Relaxed point defects in SnZrO4 (P2/c)

Each is one defect in a periodic cell, named by the atoms that it adds and removes. Nearby atoms may have rearranged, and its site needn't be the most stable one. Unless it was free, the lattice is the bulk crystal's, which may come from another functional.

O in place of one Sn atom (O65Sn15Zr16, charge -2, atomic moments summing to 1.7 μB), loosely relaxed in r2SCAN:
96
Lattice="9.7501 -5.733 -0.1018 -9.7501 -5.733 0.1018 0.2033 -5.733 -10.4884" pbc="T T T"
O 3.958 -12.016 -10.174
O -1.01 -6.435 -10.246
O -0.885 -12.136 -10.076
O 3.76 -9.177 -10.085
O -0.963 -14.976 -10.048
O -5.687 -12.072 -10.011
O -5.981 -9.176 -9.998
O -1.142 -9.234 -10.027
O -0.251 -15.827 -9.454
Zr 2.592 -13.327 -9.165
Sn 0.183 -10.487 -9.178
Sn 5.034 -10.474 -9.225
Zr 2.525 -7.427 -9.219
Zr -2.346 -13.184 -9.085
Sn -4.692 -10.439 -9.13
Zr -2.191 -7.483 -9.122
O 6.412 -9.189 -8.443
O 1.565 -14.773 -8.258
O 6.101 -12.046 -8.32
O -3.375 -9.192 -8.256
O 1.476 -9.177 -8.344
O 1.28 -12.001 -8.238
O -3.603 -12.002 -8.139
O 1.39 -6.338 -8.11
O -1.186 -13.714 -7.453
O -0.992 -10.893 -7.515
O 3.931 -10.817 -7.512
O 3.701 -7.976 -7.495
O -5.802 -10.837 -7.436
O -6.012 -7.959 -7.352
O -1.142 -8.039 -7.4
O -1.158 -5.289 -7.323
Zr 7.474 -9.658 -6.667
Sn 0.136 -12.435 -6.578
Zr -7.267 -9.644 -6.572
Zr 2.551 -9.567 -6.619
Sn 0.136 -6.657 -6.582
Sn 4.952 -6.69 -6.589
Zr -2.315 -9.626 -6.54
Sn -4.743 -6.671 -6.497
O 1.417 -13.708 -5.685
O 6.082 -10.855 -5.652
O 1.19 -10.834 -5.674
O 1.415 -7.983 -5.678
O 6.279 -7.958 -5.745
O -3.688 -10.854 -5.566
O -3.414 -7.962 -5.646
O 1.187 -5.104 -5.586
O -1.039 -12.063 -4.907
O 3.626 -9.22 -4.85
O 3.836 -6.358 -4.899
O -6.127 -9.214 -4.757
O -1.256 -9.233 -4.77
O -0.956 -6.374 -4.785
O -5.876 -6.342 -4.786
O -1.239 -3.484 -4.788
Sn 0.093 -10.526 -3.963
Sn 4.934 -10.494 -3.97
Zr 7.373 -7.574 -4.035
Sn -4.865 -10.52 -3.912
Zr -7.22 -7.622 -3.864
Zr 2.489 -7.608 -3.933
Zr -2.335 -7.54 -3.931
Sn 0.078 -4.757 -3.901
O 1.108 -12.143 -3.096
O -3.543 -9.215 -3.062
O 1.381 -9.243 -3.081
O 6.252 -9.202 -3.13
O 1.155 -6.348 -2.978
O 6.062 -6.287 -3.028
O 1.405 -3.502 -3.043
O -3.699 -6.349 -2.945
O -1.044 -10.838 -2.26
O 3.826 -5.118 -2.285
O 3.612 -7.976 -2.247
O -5.888 -5.122 -2.155
O -1.071 -5.132 -2.212
O -1.279 -2.253 -2.204
O -6.141 -7.979 -2.089
O -1.311 -8.022 -2.14
Zr -2.516 -9.693 -1.451
Zr 2.422 -9.665 -1.289
Sn 0.013 -6.712 -1.308
Sn 4.887 -6.709 -1.345
Zr 2.477 -3.898 -1.277
Zr -2.417 -3.831 -1.271
Sn 0.043 -0.961 -1.305
Sn -4.817 -6.7 -1.239
O 1.32 -8 -0.465
O 6.192 -7.991 -0.481
O -3.455 -8.012 -0.396
O -8.429 -5.325 -0.437
O 1.092 -5.147 -0.38
O 5.988 -5.098 -0.433
O 1.301 -2.321 -0.449
O -3.699 -5.16 -0.289

O in place of one Sn atom (O65Sn15Zr16, charge -4), loosely relaxed in r2SCAN:
96
Lattice="9.7501 -5.733 -0.1018 -9.7501 -5.733 0.1018 0.2033 -5.733 -10.4884" pbc="T T T"
O 8.691 -12.099 -10.405
O 3.935 -11.978 -10.238
O -1.212 -14.82 -10.093
O -0.922 -12.025 -10.106
O 3.733 -9.191 -10.104
O -5.746 -12.038 -10.037
O -1.129 -9.179 -10.026
O -6.031 -9.17 -9.925
Zr 2.538 -7.504 -9.26
Zr -2.231 -13.37 -9.202
Zr 2.634 -13.21 -9.247
Sn 0.161 -10.474 -9.19
Sn 5.028 -10.466 -9.24
Sn -4.695 -10.48 -9.102
Zr -2.15 -7.424 -9.123
O 6.04 -12.087 -8.366
O 1.515 -9.266 -8.36
O 6.32 -9.201 -8.371
O 1.28 -11.996 -8.256
O -8.34 -10.155 -8.266
O -3.38 -9.188 -8.281
O 1.249 -14.411 -8.182
O -3.603 -12.046 -8.2
O 1.264 -6.652 -8.163
O -0.961 -10.882 -7.504
O 3.888 -10.864 -7.547
O 3.7 -7.996 -7.5
O -1.264 -13.688 -7.366
O -5.8 -10.837 -7.391
O -1.16 -8.075 -7.407
O -6.059 -7.962 -7.394
O -1.253 -5.386 -7.341
Zr 7.477 -9.669 -6.69
Sn 0.135 -12.456 -6.596
Zr -7.317 -9.588 -6.606
Zr -2.32 -9.644 -6.58
Zr 2.543 -9.563 -6.619
Sn 0.098 -6.672 -6.572
Sn 4.988 -6.701 -6.63
Sn -4.758 -6.693 -6.519
O 1.408 -13.709 -5.657
O 6.049 -10.857 -5.696
O 1.201 -10.85 -5.683
O -3.446 -7.988 -5.669
O 1.418 -7.997 -5.655
O 6.254 -7.995 -5.719
O -3.655 -10.875 -5.576
O 1.172 -5.125 -5.599
O -1.024 -12.083 -4.916
O 3.873 -6.379 -4.898
O -6.135 -9.252 -4.766
O -1.248 -9.257 -4.813
O 3.628 -9.235 -4.849
O -5.887 -6.366 -4.807
O -0.978 -6.423 -4.76
O -1.25 -3.52 -4.794
Zr 7.387 -7.585 -4.055
Sn 0.097 -10.53 -3.972
Sn 4.947 -10.506 -3.994
Sn -4.802 -10.5 -3.91
Zr -2.382 -7.651 -3.899
Zr -7.224 -7.633 -3.86
Zr 2.516 -7.599 -3.94
Sn 0.054 -4.802 -3.912
O 1.1 -12.173 -3.126
O 1.396 -9.25 -3.075
O 6.257 -9.223 -3.125
O 6.053 -6.344 -3.076
O 1.395 -3.536 -3.066
O -3.488 -9.239 -3.018
O -3.723 -6.354 -2.98
O 1.168 -6.355 -2.967
O -1.035 -10.854 -2.304
O 3.826 -5.129 -2.317
O -1.28 -7.991 -2.177
O 3.625 -7.978 -2.232
O -5.924 -5.121 -2.201
O -1.057 -5.107 -2.191
O -1.286 -2.262 -2.217
O -6.178 -7.989 -2.096
Sn 4.93 -6.691 -1.383
Zr 2.414 -9.664 -1.27
Sn -4.864 -6.675 -1.265
Sn -0.001 -6.713 -1.296
Zr 2.466 -3.923 -1.321
Zr -2.42 -3.821 -1.258
Sn 0.021 -0.95 -1.31
Zr -2.323 -9.671 -1.195
O 1.346 -7.972 -0.465
O 6.196 -7.971 -0.474
O -8.422 -5.346 -0.512
O 1.282 -2.35 -0.481
O -3.59 -7.968 -0.429
O 1.117 -5.169 -0.372
O 5.948 -5.101 -0.444
O -3.777 -5.088 -0.348

O in place of one Sn atom (O65Sn15Zr16, charge -6), loosely relaxed in r2SCAN:
96
Lattice="9.7501 -5.733 -0.1018 -9.7501 -5.733 0.1018 0.2033 -5.733 -10.4884" pbc="T T T"
O 3.828 -11.952 -10.275
O -0.998 -6.381 -10.318
O -1.221 -14.854 -10.177
O -0.945 -12.038 -10.073
O 3.735 -9.155 -10.101
O -5.748 -12.036 -10.046
O -5.937 -9.155 -10.046
O -1.139 -9.169 -10.027
Zr -2.248 -13.456 -9.226
Sn 0.146 -10.459 -9.171
Sn 4.994 -10.49 -9.245
Zr 2.54 -7.44 -9.229
Zr 2.605 -13.398 -9.137
Sn -4.674 -10.456 -9.13
Zr -2.132 -7.342 -9.073
O 5.849 -12.213 -8.48
O 1.598 -14.886 -8.356
O 6.394 -9.292 -8.372
O 1.499 -9.182 -8.386
O -3.589 -12.065 -8.272
O 1.258 -12.039 -8.288
O -3.347 -9.193 -8.283
O 1.444 -6.302 -8.064
O -1.582 -5.746 -7.636
O -0.955 -10.909 -7.488
O 3.879 -10.838 -7.529
O -1.023 -8.166 -7.461
O 3.717 -7.983 -7.531
O -1.164 -13.744 -7.442
O -5.793 -10.849 -7.415
O -6.07 -7.999 -7.305
Zr 7.734 -9.774 -6.7
Sn 5.073 -6.731 -6.681
Sn 0.149 -12.466 -6.603
Zr -7.465 -9.804 -6.559
Zr -2.278 -9.607 -6.59
Zr 2.54 -9.549 -6.62
Sn 0.079 -6.608 -6.641
Sn -4.763 -6.691 -6.536
O 0.097 -4.498 -6.298
O 1.347 -8.062 -5.756
O 6.38 -8.025 -5.832
O 1.44 -13.74 -5.717
O 1.222 -10.881 -5.711
O 6.107 -10.862 -5.729
O -3.395 -7.959 -5.708
O -3.595 -10.876 -5.613
O 1.77 -5.611 -5.139
O -0.997 -12.088 -4.924
O 3.618 -9.195 -4.904
O 4.13 -6.502 -4.885
O -6.123 -9.261 -4.807
O -1.244 -9.238 -4.81
O -0.952 -6.422 -4.821
O -5.864 -6.338 -4.808
O -1.384 -3.532 -4.621
Zr 7.359 -7.571 -4.079
Zr 2.435 -7.396 -4.089
Sn 0.12 -10.504 -4.005
Sn 4.963 -10.446 -4.044
Sn 0.127 -4.802 -4.019
Sn -4.783 -10.509 -3.947
Zr -7.196 -7.651 -3.906
Zr -2.375 -7.593 -3.913
O 1.134 -12.149 -3.17
O 1.388 -9.172 -3.172
O -3.502 -9.195 -3.079
O 6.181 -9.138 -3.102
O 1.397 -3.503 -3.082
O -3.725 -6.318 -3.011
O 6.096 -6.269 -3.017
O 1.122 -6.339 -2.869
O 3.811 -5.082 -2.363
O -1.015 -10.815 -2.337
O 3.564 -7.881 -2.332
O -1.317 -7.96 -2.19
O -5.918 -5.067 -2.241
O -1.086 -5.082 -2.236
O -1.276 -2.202 -2.23
O -6.173 -7.956 -2.124
Zr 2.413 -9.532 -1.377
Sn 4.873 -6.683 -1.375
Zr -2.371 -9.677 -1.271
Sn -0.041 -6.671 -1.27
Sn -4.872 -6.621 -1.294
Zr 2.463 -3.915 -1.312
Zr -2.396 -3.754 -1.279
Sn 0.057 -0.898 -1.345
O 1.337 -10.968 -0.688
O -3.609 -7.949 -0.468
O 1.321 -7.939 -0.465
O 6.21 -7.913 -0.489
O 5.917 -5.074 -0.459
O 1.332 -2.26 -0.479
O -3.771 -5.058 -0.386
O 1.039 -5.056 -0.385

O in place of one Sn atom (O65Sn15Zr16, charge +1, atomic moments summing to 0.8 μB), loosely relaxed in r2SCAN:
96
Lattice="9.7501 -5.733 -0.1018 -9.7501 -5.733 0.1018 0.2033 -5.733 -10.4884" pbc="T T T"
O 3.991 -11.989 -10.228
O -0.898 -12.08 -10.111
O 3.766 -9.176 -10.111
O -0.898 -6.393 -10.141
O -5.675 -12.095 -10.023
O -1.132 -9.216 -10.005
O -0.686 -14.874 -9.86
O -6.094 -9.178 -9.929
Zr 2.641 -13.132 -9.333
Zr 2.557 -7.499 -9.328
O 0.175 -15.608 -9.17
Sn 0.179 -10.496 -9.18
Sn 5.083 -10.439 -9.236
Sn -4.721 -10.434 -9.126
Zr -2.185 -7.487 -9.08
Zr -2.287 -13.13 -9.033
O 1.031 -14.867 -8.491
O 1.484 -9.2 -8.362
O 6.442 -9.17 -8.428
O 6.054 -12.079 -8.328
O -3.41 -9.174 -8.252
O 1.259 -12.075 -8.243
O 1.283 -6.357 -8.181
O -3.634 -11.987 -8.13
O 3.898 -10.84 -7.572
O -1.021 -10.954 -7.536
O -5.894 -10.836 -7.45
O 3.637 -7.94 -7.53
O -1.158 -13.751 -7.4
O -1.16 -8.089 -7.376
O -6.202 -7.983 -7.433
O -1.198 -5.368 -7.411
Zr -2.343 -9.675 -6.554
Zr 7.445 -9.686 -6.649
Zr 2.538 -9.573 -6.625
Sn 4.935 -6.714 -6.594
Sn 0.143 -12.424 -6.537
Sn -4.808 -6.715 -6.533
Sn 0.086 -6.707 -6.545
Zr -7.168 -9.623 -6.404
O 6.276 -7.991 -5.766
O 1.45 -13.729 -5.708
O 6.056 -10.882 -5.689
O 1.179 -10.821 -5.665
O -3.481 -8 -5.658
O 1.429 -7.966 -5.68
O 1.147 -5.085 -5.678
O -3.71 -10.876 -5.58
O -1.024 -12.064 -4.871
O 3.637 -9.224 -4.864
O 3.82 -6.337 -4.906
O -6.101 -9.251 -4.77
O -1.281 -9.242 -4.788
O -5.9 -6.368 -4.819
O -0.989 -6.369 -4.791
O -1.235 -3.504 -4.81
Sn 4.948 -10.513 -3.985
Zr -2.374 -7.586 -3.95
Zr 7.391 -7.622 -4.045
Sn -4.796 -10.544 -3.885
Sn 0.07 -10.501 -3.945
Zr 2.518 -7.626 -3.918
Sn 0.082 -4.764 -3.92
Zr -7.227 -7.574 -3.805
O 1.131 -12.106 -3.059
O 1.388 -9.241 -3.059
O 6.265 -9.227 -3.118
O 6.082 -6.34 -3.065
O 1.439 -3.51 -3.086
O -3.491 -9.258 -2.991
O -3.7 -6.371 -2.954
O 1.178 -6.332 -2.999
O 3.863 -5.153 -2.295
O -0.991 -10.814 -2.188
O -1.299 -8.003 -2.153
O 3.621 -8 -2.202
O -5.906 -5.156 -2.179
O -1.023 -5.092 -2.202
O -1.278 -2.237 -2.189
O -6.116 -8.007 -2.104
Zr -2.425 -9.638 -1.351
Sn 4.964 -6.726 -1.381
Zr 2.438 -9.711 -1.31
Sn 0.01 -6.698 -1.332
Zr 2.493 -3.96 -1.324
Zr -2.392 -3.842 -1.251
Sn 0.046 -0.966 -1.286
Sn -4.783 -6.721 -1.239
O 1.304 -8.028 -0.467
O 1.31 -2.381 -0.5
O 6.237 -7.97 -0.449
O 6.041 -5.112 -0.42
O -3.397 -7.992 -0.334
O -8.364 -5.405 -0.328
O 1.18 -5.235 -0.328
O -3.74 -5.12 -0.298

O in place of one Sn atom (O65Sn15Zr16, charge -1, atomic moments summing to 0.9 μB), loosely relaxed in r2SCAN:
96
Lattice="9.7501 -5.733 -0.1018 -9.7501 -5.733 0.1018 0.2033 -5.733 -10.4884" pbc="T T T"
O 3.961 -11.987 -10.226
O -1.015 -6.357 -10.246
O -0.901 -12.06 -10.092
O 3.766 -9.163 -10.095
O -5.682 -12.078 -10.009
O -1.133 -9.183 -10.02
O -0.727 -14.833 -9.874
O -6.076 -9.18 -9.928
Zr 2.625 -13.157 -9.315
O 0.187 -15.58 -9.188
Sn 0.176 -10.458 -9.18
Sn 5.056 -10.435 -9.225
Zr 2.508 -7.404 -9.23
Sn -4.698 -10.432 -9.137
Zr -2.165 -7.426 -9.122
Zr -2.277 -13.167 -9.044
O 1.084 -14.801 -8.463
O 6.433 -9.184 -8.433
O 6.035 -12.073 -8.339
O 1.257 -12.039 -8.26
O -3.407 -9.168 -8.259
O 1.469 -9.155 -8.341
O -3.605 -11.992 -8.137
O 1.435 -6.279 -8.051
O 3.875 -10.859 -7.566
O -1.002 -10.914 -7.53
O 3.7 -7.976 -7.512
O -1.196 -13.721 -7.385
O -5.816 -10.813 -7.43
O -1.139 -8.066 -7.407
O -6.202 -7.993 -7.424
O -1.204 -5.354 -7.343
Zr 7.457 -9.702 -6.661
Sn 0.135 -12.426 -6.568
Zr -2.337 -9.636 -6.575
Zr 2.556 -9.553 -6.618
Sn 0.12 -6.68 -6.579
Sn 4.96 -6.706 -6.594
Zr -7.249 -9.7 -6.508
Sn -4.815 -6.723 -6.535
O 1.425 -13.752 -5.745
O 6.036 -10.886 -5.692
O 1.192 -10.839 -5.682
O -3.48 -7.996 -5.654
O 1.42 -7.981 -5.667
O 6.268 -7.986 -5.747
O -3.691 -10.864 -5.573
O 1.159 -5.087 -5.592
O -1.025 -12.074 -4.893
O 3.828 -6.352 -4.91
O -6.152 -9.285 -4.823
O -1.27 -9.244 -4.796
O 3.628 -9.237 -4.85
O -5.904 -6.388 -4.811
O -0.97 -6.4 -4.772
O -1.247 -3.515 -4.791
Zr 7.382 -7.61 -4.052
Sn 0.084 -10.518 -3.97
Sn 4.943 -10.528 -3.986
Sn -4.821 -10.528 -3.899
Zr -7.26 -7.623 -3.858
Zr -2.354 -7.597 -3.936
Zr 2.504 -7.614 -3.92
Sn 0.057 -4.777 -3.89
O 1.113 -12.143 -3.101
O 1.388 -9.253 -3.074
O 6.259 -9.234 -3.128
O 6.061 -6.336 -3.072
O 1.412 -3.512 -3.063
O -3.483 -9.273 -2.983
O -3.706 -6.386 -2.957
O 1.162 -6.347 -2.976
O 3.838 -5.121 -2.301
O -1.01 -10.816 -2.248
O 3.62 -7.981 -2.224
O -5.886 -5.139 -2.168
O -1.049 -5.104 -2.183
O -1.283 -2.242 -2.201
O -6.132 -7.989 -2.119
O -1.294 -8.01 -2.136
Sn 4.936 -6.701 -1.39
Zr -2.407 -9.666 -1.327
Zr 2.435 -9.699 -1.304
Sn 0.006 -6.693 -1.304
Zr 2.486 -3.895 -1.286
Zr -2.416 -3.815 -1.257
Sn 0.034 -0.951 -1.291
Sn -4.802 -6.717 -1.234
O 1.332 -7.992 -0.48
O 6.191 -7.975 -0.466
O 1.291 -2.338 -0.454
O -3.41 -7.996 -0.353
O -8.374 -5.378 -0.416
O 5.99 -5.091 -0.435
O 1.152 -5.185 -0.337
O -3.729 -5.13 -0.306

O in place of one Sn atom (O65Sn15Zr16, charge -3, atomic moments summing to 0.9 μB), loosely relaxed in r2SCAN:
96
Lattice="9.7501 -5.733 -0.1018 -9.7501 -5.733 0.1018 0.2033 -5.733 -10.4884" pbc="T T T"
O 8.686 -12.095 -10.39
O 3.95 -12 -10.224
O -1.215 -14.817 -10.088
O -0.934 -12.019 -10.124
O 3.725 -9.206 -10.108
O -5.769 -12.045 -10.031
O -1.133 -9.185 -10.026
O -6.052 -9.177 -9.907
Zr 2.655 -13.172 -9.275
Zr 2.534 -7.529 -9.257
Zr -2.234 -13.362 -9.2
Sn 0.153 -10.495 -9.192
Sn 5.041 -10.453 -9.234
Sn -4.696 -10.488 -9.107
Zr -2.175 -7.439 -9.145
O -8.113 -10.184 -8.429
O 6.325 -9.188 -8.361
O 1.233 -12.087 -8.265
O 6.053 -12.07 -8.348
O 1.507 -9.284 -8.347
O -3.403 -9.185 -8.28
O 1.235 -14.646 -8.218
O -3.607 -12.043 -8.194
O 1.24 -6.621 -8.179
O 3.869 -10.875 -7.565
O -0.964 -10.866 -7.5
O 3.689 -7.991 -7.492
O -1.216 -13.701 -7.38
O -5.797 -10.829 -7.382
O -1.186 -8.054 -7.408
O -6.108 -7.962 -7.396
O -1.166 -5.312 -7.323
Zr 7.481 -9.664 -6.683
Sn 0.109 -12.421 -6.562
Zr -2.342 -9.633 -6.584
Zr 2.554 -9.564 -6.603
Sn 0.087 -6.698 -6.56
Sn 4.999 -6.707 -6.628
Zr -7.231 -9.604 -6.488
Sn -4.771 -6.692 -6.524
O 1.421 -13.701 -5.688
O 6.047 -10.861 -5.699
O 1.195 -10.842 -5.668
O -3.468 -7.986 -5.666
O 1.42 -7.991 -5.657
O 6.267 -7.986 -5.718
O -3.663 -10.868 -5.574
O 1.183 -5.112 -5.631
O -1.038 -12.065 -4.897
O 3.869 -6.358 -4.906
O -6.125 -9.245 -4.768
O -1.257 -9.237 -4.821
O 3.635 -9.226 -4.843
O -5.898 -6.358 -4.819
O -0.972 -6.422 -4.761
O -1.24 -3.511 -4.786
Sn 0.074 -10.501 -3.96
Sn 4.953 -10.509 -3.994
Zr 7.39 -7.595 -4.043
Sn -4.785 -10.504 -3.895
Zr -2.396 -7.64 -3.896
Zr 2.525 -7.59 -3.933
Sn 0.057 -4.801 -3.922
Zr -7.246 -7.586 -3.849
O 1.086 -12.153 -3.125
O 1.389 -9.234 -3.074
O 6.257 -9.224 -3.123
O 6.057 -6.346 -3.074
O 1.397 -3.523 -3.09
O -3.494 -9.229 -3.019
O -3.726 -6.348 -2.968
O 1.18 -6.339 -2.968
O -1.048 -10.85 -2.293
O 3.829 -5.128 -2.313
O -1.28 -7.991 -2.179
O 3.622 -7.972 -2.225
O -5.938 -5.132 -2.211
O -1.044 -5.106 -2.198
O -1.285 -2.266 -2.203
O -6.186 -7.984 -2.108
Sn 4.938 -6.692 -1.389
Zr 2.416 -9.667 -1.28
Sn -4.872 -6.679 -1.26
Sn 0.001 -6.713 -1.304
Zr 2.457 -3.92 -1.337
Zr -2.421 -3.844 -1.261
Sn 0.007 -0.947 -1.307
Zr -2.333 -9.662 -1.19
O 6.188 -7.983 -0.481
O -8.438 -5.328 -0.515
O 1.277 -2.347 -0.487
O -3.595 -7.969 -0.42
O 1.337 -7.978 -0.446
O 1.135 -5.185 -0.355
O 5.944 -5.109 -0.438
O -3.795 -5.089 -0.35

O in place of one Sn atom (O65Sn15Zr16, charge -5, atomic moments summing to 0.9 μB), loosely relaxed in r2SCAN:
96
Lattice="9.7501 -5.733 -0.1018 -9.7501 -5.733 0.1018 0.2033 -5.733 -10.4884" pbc="T T T"
O -0.979 -6.38 -10.32
O -1.22 -14.837 -10.157
O 3.886 -11.978 -10.242
O -0.934 -12.028 -10.063
O 3.746 -9.157 -10.089
O -5.911 -9.149 -10.056
O -5.738 -12.046 -10.044
O -1.125 -9.171 -10.027
Zr -2.26 -13.422 -9.236
Sn 0.168 -10.455 -9.168
Sn 5.014 -10.484 -9.242
Zr 2.551 -7.435 -9.208
Zr 2.629 -13.374 -9.142
Sn -4.666 -10.457 -9.137
Zr -2.121 -7.381 -9.126
O 1.632 -14.895 -8.418
O 5.939 -12.173 -8.427
O 1.506 -9.174 -8.364
O 6.366 -9.248 -8.367
O 1.263 -12.044 -8.283
O -3.34 -9.188 -8.292
O -3.583 -12.045 -8.247
O 1.466 -6.306 -8.014
O -1.647 -5.687 -7.664
O -0.932 -10.872 -7.481
O 3.89 -10.852 -7.537
O -1.042 -8.117 -7.451
O 3.73 -7.989 -7.516
O -1.213 -13.686 -7.434
O -5.791 -10.849 -7.434
O -6.058 -7.999 -7.313
Zr 7.656 -9.693 -6.688
Sn 5.069 -6.724 -6.665
O -0.065 -4.545 -6.662
Sn 0.145 -12.458 -6.603
Zr -7.463 -9.828 -6.637
Zr -2.288 -9.612 -6.59
Zr 2.565 -9.564 -6.61
Sn 0.097 -6.647 -6.592
Sn -4.761 -6.698 -6.521
O 6.368 -8.014 -5.783
O 1.383 -13.821 -5.745
O 1.243 -10.898 -5.701
O 6.094 -10.851 -5.725
O 1.368 -8.067 -5.721
O -3.4 -7.967 -5.695
O -3.61 -10.871 -5.608
O 1.562 -5.512 -5.2
O -0.999 -12.077 -4.925
O 3.63 -9.187 -4.891
O 4.025 -6.437 -4.924
O -6.149 -9.279 -4.821
O -1.229 -9.229 -4.819
O -0.988 -6.376 -4.824
O -5.877 -6.345 -4.807
O -1.273 -3.512 -4.673
Zr 2.428 -7.411 -4.061
Sn 0.127 -10.504 -4.003
Sn 4.961 -10.452 -4.035
Zr 7.391 -7.559 -4.048
Sn -4.798 -10.498 -3.947
Zr -7.213 -7.68 -3.938
Zr -2.377 -7.612 -3.904
Sn 0.085 -4.812 -3.89
O 1.135 -12.162 -3.178
O 1.399 -9.18 -3.16
O -3.496 -9.213 -3.069
O 6.237 -9.168 -3.122
O -3.725 -6.33 -3.015
O 6.069 -6.296 -3.05
O 1.389 -3.502 -3.048
O 1.119 -6.356 -2.862
O -1.017 -10.833 -2.339
O 3.577 -7.888 -2.338
O 3.811 -5.083 -2.349
O -1.301 -7.968 -2.187
O -5.9 -5.063 -2.228
O -1.091 -5.108 -2.193
O -1.26 -2.225 -2.22
O -6.182 -7.956 -2.146
Zr 2.43 -9.548 -1.362
Sn 4.876 -6.68 -1.381
Zr -2.349 -9.676 -1.254
Sn -4.875 -6.636 -1.3
Zr 2.472 -3.891 -1.296
Zr -2.409 -3.772 -1.264
Sn 0.077 -0.906 -1.35
Sn -0.029 -6.702 -1.239
O 1.351 -10.981 -0.678
O -3.609 -7.958 -0.474
O 1.348 -7.944 -0.465
O 6.216 -7.92 -0.499
O 5.94 -5.089 -0.456
O 1.337 -2.262 -0.455
O -3.758 -5.079 -0.38
O 1.065 -5.075 -0.379

Zr in place of one O atom (O63Sn16Zr17, charge +2), loosely relaxed in r2SCAN:
96
Lattice="9.7501 -5.733 -0.1018 -9.7501 -5.733 0.1018 0.2033 -5.733 -10.4884" pbc="T T T"
O 4.059 -12.157 -10.191
O 3.781 -9.366 -10.193
O -1.334 -14.8 -10.078
O -0.948 -12.058 -10.132
O -0.867 -6.333 -10.128
O -6.046 -9.312 -9.967
O -1.118 -9.23 -10.005
O -5.835 -12.108 -9.913
Zr -2.438 -13.208 -9.292
Sn 5.111 -10.561 -9.254
Sn 0.146 -10.566 -9.155
Zr 2.65 -7.992 -9.185
Zr -2.157 -7.477 -9.18
Zr 2.726 -13.229 -9.127
Zr -7.465 -10.787 -9.125
Sn -4.527 -10.425 -9.128
Sn -0.119 -15.434 -8.648
O 6.315 -9.165 -8.386
O 1.197 -12.218 -8.261
O 6.186 -12.04 -8.265
O 1.521 -9.409 -8.224
O -3.354 -9.129 -8.236
O 1.446 -6.564 -8.159
O -3.624 -12.009 -8.14
O -1.103 -13.844 -7.552
O 3.884 -10.955 -7.615
O -0.985 -10.928 -7.474
O -5.904 -10.81 -7.535
O 3.772 -8.101 -7.427
O -1.129 -8.015 -7.434
O -6.019 -8.023 -7.306
O -1.104 -5.185 -7.317
Zr 7.276 -9.615 -6.595
Sn 0.139 -6.728 -6.569
Sn 4.972 -6.694 -6.611
Sn 0.096 -12.467 -6.544
Zr -2.28 -9.597 -6.52
Sn -4.719 -6.713 -6.487
Zr 2.649 -9.746 -6.45
Zr -7.04 -9.616 -6.222
O 1.45 -13.764 -5.729
O 1.472 -8.027 -5.716
O 6.305 -7.94 -5.736
O 1.208 -5.143 -5.653
O 1.196 -10.918 -5.604
O 6.049 -10.868 -5.627
O -3.715 -10.809 -5.633
O -3.4 -7.957 -5.62
O 3.774 -11.911 -4.983
O 3.763 -6.111 -5.039
O -1.046 -12.075 -4.893
O -1.245 -9.196 -4.786
O 3.691 -9.115 -4.789
O -0.942 -6.392 -4.822
O -1.258 -3.474 -4.835
O -5.957 -9.033 -4.657
Zr 2.492 -7.436 -4.063
Zr 7.432 -7.596 -3.975
Sn 0.04 -4.763 -3.967
Sn -4.727 -10.457 -3.879
Sn 0.033 -10.492 -3.945
Sn 4.953 -10.468 -3.931
Zr -7.263 -7.454 -3.851
Zr -2.361 -7.526 -3.867
O 1.338 -9.124 -3.173
O 1.387 -3.465 -3.179
O 6.285 -9.206 -3.096
O 6.053 -6.329 -3.115
O 1.093 -12.069 -3.039
O -3.453 -9.18 -3.019
O 1.222 -6.255 -2.953
O -3.791 -6.349 -2.949
O 3.617 -7.9 -2.318
O -1.059 -5.145 -2.26
O 3.875 -5.11 -2.318
O -1.056 -10.872 -2.247
O -5.963 -5.097 -2.173
O -1.246 -2.273 -2.154
O -6.261 -7.951 -2.116
O -1.265 -7.983 -2.15
Zr 2.452 -9.429 -1.54
Zr 2.407 -3.958 -1.463
Sn 4.973 -6.705 -1.403
Zr -2.398 -9.649 -1.318
Sn -4.965 -6.679 -1.251
Sn 0.042 -6.699 -1.295
Zr -2.358 -3.885 -1.26
Sn 0.054 -0.944 -1.261
O 1.318 -10.848 -0.622
O 6.22 -8.029 -0.492
O 1.343 -2.315 -0.452
O -3.682 -7.997 -0.443
O 1.354 -7.981 -0.373
O 6.049 -5.181 -0.442
O 1.115 -5.144 -0.351
O -3.738 -5.214 -0.315
